Relaxed crystal structures

LiFe2Rh3O8 (R-3m), relaxed in r2SCAN+U:
{"group": "R-3m", "cell": {"a": 6.031, "c": 14.16}, "sites": [["Li", "3b", 0, 0, 0.5], ["Fe", "6c", 0, 0, 0.1168], ["Rh", "9e", 0.5, 0, 0], ["O", "6c", 0, 0, 0.2573], ["O", "18h", 0.1734, 0.8266, 0.0782]]}

FeCrRhO4 (Imma), relaxed in r2SCAN+U:
{"group": "Imma", "cell": {"a": 5.963, "b": 6.132, "c": 8.325}, "sites": [["Fe", "4e", 0, 0.25, 0.135], ["Rh", "4b", 0, 0, 0.5], ["Cr", "4d", 0.25, 0.25, 0.75], ["O", "8h", 0, 0.5325, 0.2534], ["O", "8i", 0.2721, 0.25, 0.9885]]}

La2FeRhO6 (P21/c), relaxed in r2SCAN:
{"group": "P2_1/n", "cell": {"a": 5.558, "b": 5.613, "c": 7.874, "beta": 90.05}, "sites": [["La", "4e", 0.9915, 0.0423, 0.2499], ["Fe", "2b", 0.5, 0, 0], ["Rh", "2c", 0.5, 0, 0.5], ["O", "4e", 0.0796, 0.4838, 0.2534], ["O", "4e", 0.7063, 0.287, 0.0431], ["O", "4e", 0.7126, 0.2924, 0.4576]]}

Fe2Mo3O8 (P63mc), relaxed in r2SCAN:
{"group": "P6_3mc", "cell": {"a": 5.773, "c": 9.915}, "sites": [["Fe", "2b", "1/3", "2/3", 0.9518], ["Fe", "2b", "1/3", "2/3", 0.52], ["Mo", "6c", 0.1449, 0.8551, 0.2527], ["O", "2a", 0, 0, 0.3948], ["O", "2b", "1/3", "2/3", 0.1489], ["O", "6c", 0.4884, 0.5116, 0.3706], ["O", "6c", 0.1686, 0.8314, 0.6345]]}

LiFePtO4 (Imma), relaxed in r2SCAN:
{"group": "Imma", "cell": {"a": 5.913, "b": 6.127, "c": 8.495}, "sites": [["Li", "4e", 0, 0.25, 0.1398], ["Pt", "4b", 0, 0, 0.5], ["Fe", "4d", 0.25, 0.25, 0.75], ["O", "8h", 0, 0.5256, 0.2617], ["O", "8i", 0.2755, 0.25, 0.9918]]}

CoFe3Rh8O16 (Cm), relaxed in r2SCAN+U:
{"group": "Cm", "cell": {"a": 10.545, "b": 6.023, "c": 10.547, "beta": 110.35}, "sites": [["Co", "2a", 0, 0, 0], ["Fe", "2a", 0.1251, 0, 0.3748], ["Fe", "2a", 0.4988, 0, 0.4993], ["Fe", "2a", 0.624, 0, 0.8748], ["Rh", "2a", 0.0615, 0, 0.6883], ["Rh", "2a", 0.3119, 0, 0.9374], ["Rh", "2a", 0.5627, 0, 0.1865], ["Rh", "2a", 0.8121, 0, 0.4373], ["Rh", "4b", 0.3115, 0.2501, 0.6878], ["Rh", "4b", 0.3127, 0.2502, 0.1868], ["O", "2a", 0.1896, 0, 0.5792], ["O", "2a", 0.2027, 0, 0.0653], ["O", "2a", 0.42, 0, 0.8094], ["O", "2a", 0.4346, 0, 0.2952], ["O", "2a", 0.6908, 0, 0.0787], ["O", "2a", 0.7034, 0, 0.5654], ["O", "2a", 0.9209, 0, 0.3091], ["O", "2a", 0.9336, 0, 0.7975], ["O", "4b", 0.1935, 0.2302, 0.8061], ["O", "4b", 0.1943, 0.2696, 0.305], ["O", "4b", 0.4299, 0.2696, 0.5696], ["O", "4b", 0.4314, 0.2316, 0.0681]]}
